Relaxed structures from a DFT study of a vacancy of Ga in GaP (F-43m)

They can include metastable forms and reference structures, such as a clean host or a free molecule. Learned potentials proposed many of the starting structures, and made any amorphous part.

A periodic cell (Ga127P128, charge -2, net moment 1 μB), relaxed in r2SCAN:
255
Lattice="-10.9039 10.9039 10.9039 10.9039 -10.9039 10.9039 10.9039 10.9039 -10.9039" pbc="T T T"
Ga 10.908 8.191 -8.19
Ga 8.2 10.924 -8.197
P 6.814 6.817 -6.815
P 12.265 6.819 -6.819
P 9.542 9.546 -6.819
P 6.819 12.267 -6.818
Ga 10.904 5.456 -5.454
Ga 8.181 8.184 -5.457
Ga 5.457 10.906 -5.456
Ga 5.453 5.456 -5.44
P 12.265 4.09 -4.089
P 4.081 6.796 -4.069
P 9.542 6.818 -4.091
P 6.814 9.542 -4.09
P 4.088 12.264 -4.088
P 6.81 14.993 -4.085
Ga 10.896 2.729 -2.723
Ga 16.364 2.723 -2.724
Ga 5.392 2.807 -2.678
Ga 8.165 5.458 -2.731
Ga 13.63 5.453 -2.727
Ga 5.453 8.167 -2.73
Ga 10.904 8.181 -2.73
Ga 2.728 10.894 -2.724
Ga 8.178 10.905 -2.729
Ga 5.449 13.631 -2.724
Ga 2.722 16.363 -2.724
Ga 2.8 5.367 -2.64
P 6.801 1.381 -1.381
P 12.264 1.365 -1.361
P 17.727 1.365 -1.362
P 9.532 4.09 -1.364
P 14.995 4.09 -1.364
P 6.815 6.818 -1.36
P 12.265 6.815 -1.363
P 4.086 9.532 -1.362
P 9.543 9.545 -1.363
P 6.813 12.266 -1.361
P 4.086 14.995 -1.361
P 1.375 6.776 -1.349
P 1.498 1.449 -1.227
P 4.002 3.954 -1.227
Ga 5.392 5.405 -0.08
Ga 5.417 0.033 -0.026
Ga 10.899 0 0.004
Ga 16.364 0.003 -0.003
Ga 8.155 2.726 0.001
Ga 13.63 2.726 0
Ga 10.896 5.45 -0.003
Ga 2.727 8.148 0.002
Ga 8.172 8.176 -0.008
Ga 0.001 10.894 0.003
Ga 5.448 10.895 -0.003
Ga 2.725 13.628 0
Ga 0.001 16.363 -0.003
Ga 0.085 5.367 0.075
P 1.498 3.953 1.278
P 6.801 4.107 1.346
P 1.344 20.457 1.346
P 12.265 -1.365 1.366
P 17.723 -1.359 1.363
P 6.797 -1.346 1.353
P -1.335 1.368 1.359
P 4.075 1.375 1.351
P 9.535 1.365 1.362
P 14.995 1.363 1.363
P 12.264 4.087 1.362
P -1.345 6.796 1.357
P 4.083 6.786 1.359
P 9.538 6.816 1.361
P 1.363 9.532 1.362
P 6.81 9.536 1.363
P -1.364 12.264 1.364
P 4.088 12.264 1.364
P 1.364 14.995 1.362
Ga 5.447 -2.715 2.722
Ga 10.905 -2.731 2.735
Ga 16.361 -2.721 2.725
Ga 2.698 0.033 2.694
Ga 8.166 0.004 2.722
Ga 13.633 -0.002 2.729
Ga 10.899 2.723 2.726
Ga 16.364 2.73 2.723
Ga 0.047 2.806 2.667
Ga 5.417 2.752 2.693
Ga 2.644 5.405 2.668
Ga 8.164 5.446 2.714
Ga -2.715 5.456 2.729
Ga 13.628 5.45 2.725
Ga -0.005 8.166 2.729
Ga 5.431 8.155 2.707
Ga 10.899 8.177 2.725
Ga -2.732 10.905 2.732
Ga 2.721 10.895 2.723
Ga 8.172 10.898 2.725
Ga 0.001 13.631 2.725
Ga 5.453 13.626 2.729
Ga -2.726 16.36 2.725
Ga 2.728 16.36 2.726
P 6.813 -4.083 4.089
P 12.265 -4.095 4.101
P 9.534 -1.362 4.089
P 14.991 -1.367 4.094
P 4.078 -1.346 4.073
P 1.344 1.381 4.077
P 6.797 1.374 4.073
P 12.265 1.36 4.091
P -1.366 4.086 4.09
P 4.07 4.107 4.077
P 9.536 4.09 4.085
P 14.993 4.088 4.088
P -4.091 6.817 4.09
P 1.365 6.818 4.09
P 6.809 6.813 4.085
P 12.265 6.812 4.086
P -1.366 9.542 4.09
P 4.088 9.536 4.086
P 9.538 9.54 4.089
P -4.094 12.267 4.095
P 1.363 12.266 4.088
P 6.818 12.267 4.094
P -1.361 14.993 4.086
P 4.091 14.993 4.091
Ga 2.726 -2.717 5.444
Ga 0.005 0.013 5.44
Ga 5.447 0.004 5.441
Ga -2.725 2.735 5.448
Ga 2.725 2.726 5.431
Ga 8.168 2.725 5.444
Ga 5.438 5.446 5.439
Ga -0.007 5.458 5.44
Ga 10.898 5.451 5.449
Ga 2.716 8.176 5.448
Ga 8.171 8.174 5.446
Ga 5.449 10.898 5.448
Ga 5.459 -5.454 5.457
Ga 10.926 -5.475 5.485
Ga 8.185 -2.734 5.46
Ga 13.639 -2.742 5.468
Ga 10.905 -0.008 5.457
Ga 13.63 2.725 5.453
Ga -5.454 5.456 5.454
Ga -2.733 8.184 5.457
Ga 13.62 8.183 5.454
Ga -5.473 10.924 5.475
Ga -0.005 10.905 5.454
Ga 10.899 10.902 5.464
Ga -2.732 13.639 5.454
Ga 2.726 13.629 5.453
P 6.825 -6.814 6.821
P 4.09 -4.085 6.811
P 9.548 -4.097 6.823
P 1.361 -1.359 6.812
P 6.813 -1.362 6.81
P 12.265 -1.374 6.821
P -1.365 1.365 6.813
P 4.086 1.365 6.811
P 9.536 1.361 6.811
P 1.361 4.09 6.807
P 6.809 4.09 6.812
P 12.265 4.089 6.815
P -1.367 6.817 6.817
P 4.086 6.816 6.813
P 9.537 6.813 6.813
P -4.095 9.546 6.817
P 1.362 9.545 6.819
P 6.813 9.54 6.814
P -6.821 12.271 6.844
P -1.366 12.269 6.814
P 4.09 12.267 6.816
P -4.089 14.99 6.813
P 12.279 -6.828 6.855
Ga 8.21 -5.475 8.202
Ga 10.926 -2.759 8.202
Ga 5.459 -2.731 8.181
Ga 2.728 0 8.175
Ga 8.182 -0.008 8.18
Ga 0.001 2.729 8.172
Ga 5.451 2.723 8.175
Ga 10.901 2.724 8.177
Ga -2.73 5.456 8.179
Ga 2.722 5.45 8.172
Ga 8.174 5.451 8.174
Ga -5.466 8.191 8.184
Ga -0.005 8.181 8.179
Ga 5.45 8.177 8.175
Ga 10.897 8.19 8.173
Ga -2.74 10.917 8.184
Ga 2.724 10.906 8.18
Ga 8.189 10.902 8.174
Ga 10.988 -8.252 8.264
P 6.825 -4.095 9.541
P 4.091 -1.365 9.541
P 9.546 -1.374 9.541
P 1.364 1.365 9.54
P 6.816 1.36 9.541
P 12.265 1.359 9.54
P -1.364 4.09 9.541
P 4.086 4.087 9.54
P 9.539 4.089 9.541
P -4.094 6.819 9.541
P 1.361 6.815 9.541
P 6.81 6.812 9.541
P 12.265 6.823 9.54
P -1.368 9.545 9.541
P 4.089 9.542 9.542
P 9.537 9.54 9.544
P -6.834 9.553 9.523
P 9.579 -6.828 9.555
Ga 8.207 -8.18 10.906
Ga 5.461 -5.454 10.907
Ga 2.726 -2.726 10.906
Ga 8.193 -2.742 10.915
Ga 0.001 0.002 10.904
Ga 5.453 -0.002 10.908
Ga -2.726 2.725 10.905
Ga 2.725 2.726 10.906
Ga 8.177 2.725 10.906
Ga -5.453 5.456 10.908
Ga -0.003 5.454 10.906
Ga 5.449 5.45 10.904
Ga -8.179 8.199 10.904
Ga -2.736 8.187 10.905
Ga 2.726 8.177 10.905
Ga 8.179 8.183 10.896
P 6.823 -6.815 12.266
P 4.09 -4.089 12.268
P 1.363 -1.362 12.269
P 6.818 -1.367 12.267
P -1.364 1.363 12.27
P 4.088 1.363 12.27
P -4.088 4.089 12.27
P 1.361 4.09 12.271
P 6.813 4.088 12.269
P -6.818 6.819 12.265
P -1.368 6.819 12.27
P 4.088 6.815 12.27
P 9.539 6.817 12.265
Ga 5.449 -2.721 13.636
Ga 2.721 0.003 13.639
Ga 0.001 2.723 13.64
Ga 5.448 2.73 13.639
Ga -2.722 5.45 13.639
Ga 2.728 5.45 13.64
P 4.088 -1.359 14.999
P 1.363 1.365 15.003
P -1.358 4.09 15.004
P 4.086 4.088 15.003
Ga -2.711 2.716 16.372
Ga 2.727 2.724 16.387
P 4.086 -4.087 17.718
P 1.365 -1.364 17.717
P -1.345 1.37 17.739
Ga 2.644 0.059 19.13
Ga 0.047 0.059 21.728

A periodic cell (Ga127P128, charge -3), relaxed in r2SCAN:
255
Lattice="-10.9039 10.9039 10.9039 10.9039 -10.9039 10.9039 10.9039 10.9039 -10.9039" pbc="T T T"
Ga 10.926 8.207 -8.201
Ga 8.207 10.926 -8.201
P 6.817 6.817 -6.816
P 12.267 6.823 -6.82
P 9.548 9.548 -6.823
P 6.822 12.268 -6.82
Ga 10.906 5.46 -5.458
Ga 8.187 8.187 -5.462
Ga 5.46 10.907 -5.458
Ga 5.456 5.456 -5.438
P 6.808 4.082 -4.083
P 12.264 4.09 -4.089
P 4.082 6.809 -4.083
P 9.541 6.817 -4.092
P 6.817 9.542 -4.092
P 4.089 12.265 -4.089
Ga 10.892 2.73 -2.724
Ga 5.381 2.804 -2.656
Ga 2.804 5.382 -2.656
Ga 8.163 5.456 -2.731
Ga 13.632 5.45 -2.725
Ga 5.456 8.163 -2.731
Ga 10.906 8.184 -2.735
Ga 2.73 10.893 -2.724
Ga 8.183 10.907 -2.735
Ga 5.45 13.632 -2.725
P 6.78 1.37 -1.356
P 12.262 1.364 -1.361
P 17.729 1.363 -1.362
P 9.529 4.088 -1.362
P 14.996 4.087 -1.361
P 1.369 6.781 -1.356
P 6.808 6.809 -1.357
P 12.264 6.815 -1.364
P 4.087 9.53 -1.362
P 9.542 9.543 -1.364
P 1.364 12.263 -1.361
P 6.814 12.265 -1.364
P 4.086 14.996 -1.361
P 1.363 17.729 -1.362
P 1.483 1.484 -1.242
P 3.967 3.967 -1.242
Ga 5.381 5.382 -0.079
Ga 10.892 0.002 0.005
Ga 8.141 2.726 0
Ga 13.629 2.726 0
Ga 10.892 5.449 -0.005
Ga 2.725 8.142 0
Ga 8.169 8.17 -0.012
Ga 0.001 10.893 0.005
Ga 5.449 10.893 -0.005
Ga 2.725 13.63 0
Ga 5.381 0.07 0.079
Ga 0.069 5.382 0.079
P 3.967 1.484 1.242
P 1.483 3.967 1.242
P 6.808 -1.358 1.357
P 12.264 -1.364 1.364
P 17.726 -1.359 1.362
P 1.369 -1.33 1.356
P -1.33 1.37 1.356
P 9.529 1.363 1.362
P 14.996 1.364 1.361
P 6.78 4.082 1.356
P 12.262 4.087 1.361
P -1.358 6.809 1.357
P 4.081 6.781 1.356
P 9.532 6.81 1.362
P 1.363 9.53 1.362
P 6.809 9.532 1.362
P 12.265 9.54 1.364
P -1.364 12.265 1.364
P 4.086 12.263 1.361
P 9.54 12.266 1.365
P 1.364 14.996 1.361
P -1.359 17.727 1.362
Ga 5.456 -2.712 2.731
Ga 10.906 -2.732 2.735
Ga 16.363 -2.72 2.723
Ga 8.163 -0.005 2.731
Ga 13.632 0.001 2.725
Ga 2.804 0.07 2.656
Ga 5.381 2.647 2.656
Ga 10.892 2.721 2.724
Ga 16.365 2.73 2.724
Ga 0.069 2.804 2.656
Ga 2.646 5.382 2.656
Ga 8.147 5.429 2.703
Ga -2.713 5.456 2.73
Ga 13.626 5.45 2.725
Ga 5.428 8.148 2.703
Ga -0.005 8.163 2.73
Ga 10.894 8.172 2.723
Ga -2.733 10.907 2.735
Ga 2.72 10.893 2.724
Ga 8.171 10.895 2.723
Ga 0 13.632 2.725
Ga 5.45 13.627 2.725
Ga -2.721 16.364 2.723
Ga 2.73 16.366 2.724
P 6.817 -4.091 4.092
P 12.267 -4.094 4.097
P 4.082 -1.358 4.083
P 9.541 -1.366 4.092
P 14.993 -1.361 4.087
P 1.369 1.37 4.055
P 6.808 1.369 4.083
P 12.264 1.362 4.089
P -1.358 4.082 4.083
P 4.081 4.082 4.055
P 9.532 4.087 4.084
P 14.993 4.09 4.089
P -4.091 6.817 4.092
P 1.368 6.809 4.083
P 6.806 6.807 4.081
P 12.265 6.812 4.087
P -1.367 9.542 4.092
P 4.087 9.532 4.084
P 9.537 9.538 4.088
P -4.095 12.268 4.097
P 1.361 12.265 4.089
P 6.812 12.265 4.087
P -1.362 14.994 4.087
P 4.089 14.994 4.089
Ga 2.737 -2.718 5.444
Ga 0.022 0.022 5.422
Ga 5.456 -0.005 5.438
Ga -2.719 2.738 5.444
Ga 2.725 2.726 5.416
Ga 8.169 2.713 5.444
Ga 5.428 5.429 5.422
Ga 10.894 5.448 5.446
Ga -0.005 5.456 5.438
Ga 2.713 8.17 5.444
Ga 8.167 8.168 5.442
Ga 5.448 10.895 5.446
Ga 5.46 -5.455 5.458
Ga 10.926 -5.475 5.482
Ga 8.187 -2.736 5.462
Ga 13.641 -2.734 5.46
Ga 10.906 -0.009 5.458
Ga 13.629 2.726 5.452
Ga -5.456 5.46 5.458
Ga -2.737 8.187 5.462
Ga 13.617 8.185 5.46
Ga -5.476 10.926 5.482
Ga -0.009 10.907 5.458
Ga 10.898 10.899 5.466
Ga -2.735 13.642 5.46
Ga 2.725 13.63 5.452
Ga 8.185 13.617 5.46
P 6.822 -6.817 6.82
P 12.273 -6.822 6.848
P 4.089 -4.092 6.817
P 9.548 -4.097 6.823
P 1.363 -1.359 6.807
P 6.817 -1.366 6.816
P 12.267 -1.372 6.82
P -1.359 1.364 6.807
P 4.087 1.363 6.804
P 9.542 1.361 6.817
P -4.092 4.09 6.817
P 1.363 4.088 6.804
P 6.809 4.087 6.807
P 12.265 4.09 6.815
P -6.817 6.823 6.82
P -1.367 6.817 6.816
P 4.087 6.81 6.807
P 9.537 6.813 6.812
P -4.098 9.548 6.823
P 1.361 9.543 6.817
P 6.813 9.538 6.812
P -6.823 12.273 6.849
P -1.372 12.268 6.82
P 4.09 12.266 6.815
Ga 8.207 -5.475 8.201
Ga 10.926 -2.756 8.201
Ga 5.46 -2.732 8.181
Ga 2.73 0.002 8.167
Ga 8.183 -0.009 8.181
Ga 0.001 2.73 8.167
Ga 5.449 2.721 8.167
Ga 10.904 2.723 8.179
Ga 2.72 5.449 8.167
Ga 8.171 5.448 8.169
Ga -2.733 5.46 8.181
Ga 13.624 5.462 8.18
Ga -5.476 8.207 8.201
Ga -0.009 8.184 8.181
Ga 5.448 8.172 8.169
Ga 10.898 8.192 8.173
Ga -2.756 10.926 8.201
Ga 2.722 10.905 8.179
Ga 8.191 10.899 8.173
Ga 5.461 13.625 8.18
P 9.574 -6.822 9.548
P 6.822 -4.094 9.542
P 4.089 -1.364 9.539
P 9.545 -1.372 9.542
P 1.364 1.364 9.537
P 6.814 1.362 9.539
P -1.364 4.09 9.539
P 4.086 4.087 9.537
P 9.54 4.09 9.54
P -4.095 6.823 9.542
P 1.361 6.815 9.539
P 6.812 6.812 9.54
P -1.372 9.545 9.542
P 4.09 9.54 9.54
P 9.546 9.546 9.547
P -6.823 9.574 9.548
Ga 8.213 -8.178 10.904
Ga 5.461 -5.455 10.909
Ga 2.725 -2.726 10.904
Ga 8.185 -2.734 10.916
Ga 0 0.001 10.901
Ga 5.45 0.001 10.907
Ga -2.727 2.726 10.904
Ga 2.725 2.726 10.904
Ga 8.177 2.726 10.904
Ga -5.455 5.462 10.909
Ga 0 5.45 10.907
Ga 5.45 5.45 10.901
Ga 10.905 5.462 10.899
Ga -8.179 8.214 10.904
Ga -2.735 8.185 10.916
Ga 2.725 8.178 10.904
Ga 8.185 8.185 10.892
Ga 5.461 10.906 10.899
P 6.825 -6.816 12.266
P 4.09 -4.089 12.268
P 6.812 -1.361 12.268
P 4.086 1.364 12.271
P -4.09 4.09 12.268
P 1.364 4.087 12.271
P 6.814 4.09 12.268
P -6.816 6.825 12.266
P -1.362 6.812 12.268
P 4.089 6.815 12.268
Ga 5.448 -2.72 13.638
Ga 2.72 0.002 13.64
Ga 0.001 2.721 13.64
Ga 5.449 2.73 13.64
Ga -2.721 5.448 13.638
Ga 2.73 5.449 13.64
P 4.087 -1.359 15.001
P 1.363 1.363 15.004
P -1.359 4.087 15.001
P 4.087 4.088 15.004
Ga 2.725 2.726 16.392
P 1.368 -1.358 17.724
P -1.358 1.369 17.724
Ga 2.646 0.07 19.152
Ga 0.069 2.647 19.152
Ga 0.069 0.07 21.729
